Relaxed surfaces of BaGa2Se4 (I422)

Miller indices refer to the conventional cell with roughly a = 8.0 Å, c = 6.3 Å. A slab's termination, or an adsorbate's site, needn't be the most stable one. Unless it was free, the lattice is the bulk crystal's, which may come from another functional.

A (100) slab (4 Ba, 8 Ga and 16 Se atoms), relaxed in r2SCAN+rVV10:
28
Lattice="6.241 0 0 0 7.9952 0 0 0 30.4085" pbc="T T F"
Se 4.721 2.663 7.876
Se 1.52 5.333 7.876
Ga 3.12 3.998 9.08
Ga 0 3.998 9.186
Ba 0 0 9.299
Se 1.593 2.675 10.46
Se 4.648 5.32 10.46
Se 4.686 1.3 11.923
Se 1.555 6.695 11.923
Ga 0 0 13.245
Ga 3.12 0 13.235
Ba 3.12 3.998 13.163
Se 1.564 1.315 14.537
Se 4.677 6.681 14.537
Se 4.684 2.683 15.872
Se 1.557 5.312 15.872
Ba 0 0 17.245
Ga 0 3.998 17.174
Ga 3.12 3.998 17.164
Se 1.566 2.697 18.486
Se 4.675 5.298 18.486
Se 4.713 1.322 19.949
Se 1.528 6.673 19.949
Ba 3.12 3.998 21.109
Ga 3.12 0 21.223
Ga 0 0 21.328
Se 1.6 1.335 22.533
Se 4.641 6.66 22.533

A (332) slab (7 Ba, 14 Ga and 28 Se atoms), relaxed in r2SCAN+rVV10:
49
Lattice="10.9361 0 0 0 11.3069 0 0 0 27.092" pbc="T T F"
Se 0.95 2.667 8.45
Ga 9.636 2.923 8.518
Se 8.21 1.04 8.625
Se 4.503 2.841 8.727
Se 8.155 4.723 8.688
Ba 2.538 5.416 9.016
Ga 6.795 2.834 9.431
Ga 6.983 8.679 10.039
Se 9.215 8.391 10.081
Se 5.515 6.752 10.159
Se 1.844 8.453 10.319
Se 5.449 10.422 10.304
Ba 10.872 11.278 10.333
Ga 4.183 2.792 11.104
Ga 4.145 8.534 11.072
Se 2.801 0.961 11.916
Se 6.468 2.805 11.859
Ba 8.273 5.679 11.859
Se 10.135 2.825 11.961
Se 2.878 4.644 12.042
Ga 1.47 8.467 12.741
Ga 1.486 2.795 12.752
Ba 5.594 0.032 13.546
Se 0.126 6.625 13.546
Se 3.771 8.463 13.468
Se 0.126 10.316 13.546
Se 7.417 8.463 13.624
Ga 9.701 2.795 14.34
Ga 9.718 8.467 14.351
Se 8.31 4.644 15.05
Se 1.053 2.825 15.131
Se 8.386 0.961 15.176
Se 4.719 2.805 15.233
Ba 2.915 5.679 15.233
Ga 7.005 2.792 15.988
Ga 7.043 8.534 16.02
Se 9.343 8.453 16.773
Se 5.738 10.422 16.788
Ba 0.315 11.278 16.759
Se 5.673 6.752 16.933
Se 1.972 8.391 17.011
Ga 4.205 8.679 17.053
Ga 4.392 2.834 17.661
Ba 8.65 5.416 18.076
Se 6.685 2.841 18.365
Se 3.033 4.723 18.404
Se 2.977 1.04 18.467
Se 10.237 2.667 18.642
Ga 1.551 2.923 18.574

A (411) slab (6 Ba, 12 Ga and 24 Se atoms), relaxed in r2SCAN+rVV10 with the first 16 atoms held:
42
Lattice="10.1426 0 0 2.6091 10.6203 0 0 0 26.8765" pbc="T T F"
Se 10.072 0.873 11.569
Se 10.903 4.459 11.604
Se 6.921 3.672 11.924
Ga 10.832 6.837 12.049
Ba 3.84 4.558 12.975
Ga 8.912 4.558 12.975
Se 2.68 7.723 13.101
Se 8.841 6.935 13.421
Se 9.671 10.522 13.455
Se 5.689 9.734 13.775
Ga 6.991 2.279 13.901
Ba 0 0 14.827
Ga 5.071 0 14.827
Se 8.982 3.165 14.953
Se 5 2.377 15.273
Se 5.831 5.964 15.307
Se 5.909 3.04 7.974
Se 1.856 2.151 8.23
Ga 5.966 5.169 9.023
Ga 3.834 3.052 9.237
Se 7.942 6.254 9.237
Ba 9.013 3.152 9.291
Se 4.601 9.043 9.716
Se 3.766 5.428 9.781
Se 10.757 8.204 10.087
Ga 1.946 0.773 10.204
Ba 7.633 8.989 11.046
Ga 2.617 9.092 11.053
Se 3.974 1.628 11.232
Se 1.884 5.219 15.688
Ga 5.688 8.353 15.742
Ba 8.945 6.132 16.504
Ga 3.885 6.104 16.776
Se 7.71 9.23 16.847
Se 3.806 8.45 17.208
Se 1.845 1.449 17.351
Se 8.098 0.484 17.716
Ga 1.943 3.859 17.668
Ga 9.757 1.964 18.073
Ba 5.12 1.589 18.274
Se 3.937 4.649 18.733
Se 10.006 4.115 18.968

A (112) slab (4 Ba, 8 Ga and 16 Se atoms), relaxed in r2SCAN+rVV10:
28
Lattice="6.4575 0 0 0 11.3069 0 0 0 27.6722" pbc="T T F"
Se 1.299 7.966 7.642
Ga 5.858 8.429 8.692
Se 4.75 10.271 9.656
Se 4.686 6.586 9.788
Ba 1.422 5.672 9.863
Se 6.375 2.775 10.325
Ga 3.979 8.501 11.074
Ga 4.535 3.054 11.578
Se 1.622 8.486 11.623
Ba 0.084 0.067 12.237
Se 3.316 1.142 12.361
Se 3.297 4.805 12.563
Se 4.86 8.534 13.374
Ga 2.433 2.888 13.808
Ga 2.516 8.542 13.864
Se 0.09 2.88 14.298
Se 1.652 10.459 15.109
Se 1.633 6.796 15.311
Ba 4.865 5.72 15.435
Se 3.328 2.833 16.049
Ga 0.415 8.708 16.094
Ga 0.971 2.848 16.598
Se 5.032 8.429 17.348
Ba 3.527 0.019 17.809
Se 0.264 0.932 17.884
Se 0.2 4.618 18.016
Ga 5.549 2.775 18.98
Se 3.651 2.313 20.03

A (312) slab (6 Ba, 12 Ga and 24 Se atoms), relaxed in r2SCAN+rVV10 with the first 16 atoms held:
42
Lattice="6.4575 0 0 0.4258 15.7246 0 0 0 27.5866" pbc="T T F"
Ga 5.916 6.779 11.829
Ga 2.901 14.641 11.829
Se 0.213 4.5 12.132
Se 3.543 7.107 12.168
Ba 3.442 3.797 12.811
Se 0.324 8.349 13.454
Se 3.655 10.957 13.49
Ga 0.967 0.815 13.793
Ga 4.408 8.678 13.793
Se 5.051 1.143 14.133
Se 2.147 14.261 14.096
Ba 5.375 13.558 14.776
Se 1.832 2.386 15.418
Se 5.162 4.993 15.455
Ga 5.916 2.714 15.758
Ga 2.901 10.576 15.758
Se 3.19 0.485 8.05
Se 0.275 3.232 8.213
Ga 2.552 2.617 8.518
Ba 6.38 0.117 8.944
Se 3.407 4.516 9.579
Se 6.634 7.117 9.555
Ga 1 4.896 9.838
Se 5.061 10.327 9.804
Se 2.067 13.031 10.212
Ga 4.361 12.357 10.416
Ba 1.827 9.664 10.826
Se 1.718 1.178 11.532
Se 5.292 14.249 11.508
Se 3.643 8.306 16.05
Se 0.538 10.99 16.142
Ba 0.397 7.646 16.853
Ga 1.585 12.809 17.292
Se 3.813 12.153 17.375
Se 0.465 14.746 17.646
Ga 4.404 4.609 17.738
Se 5.167 2.294 18.042
Se 2.034 4.858 18.149
Ba 1.935 1.518 18.421
Ga 3.024 6.824 19.278
Se 5.262 6.117 19.382
Se 1.891 8.708 19.519

A (211) slab (4 Ba, 8 Ga and 16 Se atoms), relaxed in r2SCAN+rVV10 with the first 14 atoms held:
28
Lattice="6.4575 0 0 1.9337 9.9566 0 0 0 26.6586" pbc="T T F"
Ga 5.916 7.227 11.002
Se 3.543 7.616 11.271
Se 6.67 5.052 11.749
Se 1.721 1.694 11.807
Se 6.782 9.087 12.286
Ba 3.442 4.498 12.554
Ga 4.408 9.476 12.554
Ga 0.967 1.768 14.105
Se 5.051 2.157 14.373
Se 5.162 6.192 14.909
Se 3.655 9.55 14.852
Se 1.832 3.628 15.388
Ga 5.916 4.017 15.656
Ba 6.883 8.995 15.656
Se 6.686 3.069 8.162
Se 3.17 0.375 8.544
Ga 2.499 2.53 8.583
Se 6.619 7.137 8.721
Se 3.378 4.597 9.276
Ga 0.977 5.001 9.388
Ba 8.314 9.922 9.353
Ga 4.472 6.288 17.212
Se 2.096 6.682 17.625
Se 5.207 4.109 18.025
Ga 3.122 8.758 18.276
Se 6.492 0.74 18.379
Ba 1.975 3.315 18.437
Se 5.355 8.135 18.528

A (111) slab (5 Ba, 10 Ga and 20 Se atoms), relaxed in r2SCAN+rVV10 with the first 11 atoms held:
35
Lattice="10.1426 0 0 -3.8402 9.3875 0 0 0 26.2749" pbc="T T F"
Se 7.062 5.473 11.366
Se 3.08 5.918 12.09
Se 5.142 8.99 12.09
Se 5 0.048 12.814
Ga 0 3.405 13.137
Ba 5.071 3.405 13.137
Ga 3.151 8.098 13.137
Se 1.991 2.068 13.461
Se 8.152 2.514 14.185
Se 0.071 5.585 14.185
Se 6.232 6.03 14.909
Se 7.341 3.424 7.681
Se 5.026 6.773 8.609
Ga 6.552 5.002 9.042
Se 1.891 8.662 9.011
Ba 8.602 0.858 9.091
Ga 4.129 0.804 9.43
Se 1.894 0.019 9.874
Se 3.945 3.066 9.988
Se -0.072 3.459 10.72
Ga 1.94 2.158 11.032
Ba 0.011 6.824 11.032
Ga 5.075 6.836 10.997
Ga 5.073 0.029 15.234
Ga 8.207 4.686 15.244
Ba 10.04 0.08 15.48
Se 3.182 8.033 15.556
Se 5.23 2.222 16.274
Se -0.738 8.602 16.41
Ga 3.057 1.585 16.829
Ba 1.25 5.856 17.128
Se 1.132 2.637 17.342
Ga 6.656 6.316 17.283
Se -1.799 4.708 17.653
Se 5.759 7.992 18.417

A (213) slab (6 Ba, 12 Ga and 24 Se atoms), relaxed in r2SCAN+rVV10 with the first 16 atoms held:
42
Lattice="6.4575 0 0 1.5079 17.179 0 0 0 26.622" pbc="T T F"
Se 6.356 3.083 11.496
Se 3.117 14.53 11.53
Se 4.737 10.633 11.807
Ga 3.983 3.008 11.962
Ba 0 0 12.861
Ga 3.983 8.59 12.861
Se 3.229 0.965 13.017
Se 1.609 8.514 13.328
Se 6.356 14.246 13.294
Se 3.229 4.617 13.605
Ga 3.983 14.171 13.761
Ga 2.475 2.574 14.66
Ba 6.457 11.163 14.66
Se 3.229 12.128 14.815
Se 6.559 2.498 15.126
Se 4.848 8.23 15.092
Se 2.842 14.686 7.612
Se 6.447 5.307 8.092
Ga 7.4 14.973 8.718
Ba 2.906 11.987 9.321
Ga 5.369 3.891 9.4
Se 1.41 9.055 9.35
Se 6.187 12.968 9.438
Se 3.134 3.243 9.743
Se 6.303 16.631 9.991
Ga 5.997 9.032 10.581
Ba 1.629 5.992 10.752
Ga 5.478 14.639 11.013
Se 4.843 7.048 11.206
Se 3.207 15.764 15.451
Ga 2.466 8.17 15.581
Ga 2.063 13.787 16.09
Ba 4.92 5.24 16.428
Se 1.708 6.094 16.585
Se 3.303 2.178 16.932
Ga 1.005 1.519 17.088
Se 1.669 9.73 17.222
Se 6.604 13.425 17.208
Ga 7.017 7.773 17.921
Ba 5.361 16.3 17.94
Se 0.465 0.05 18.715
Se 5.162 7.158 18.979
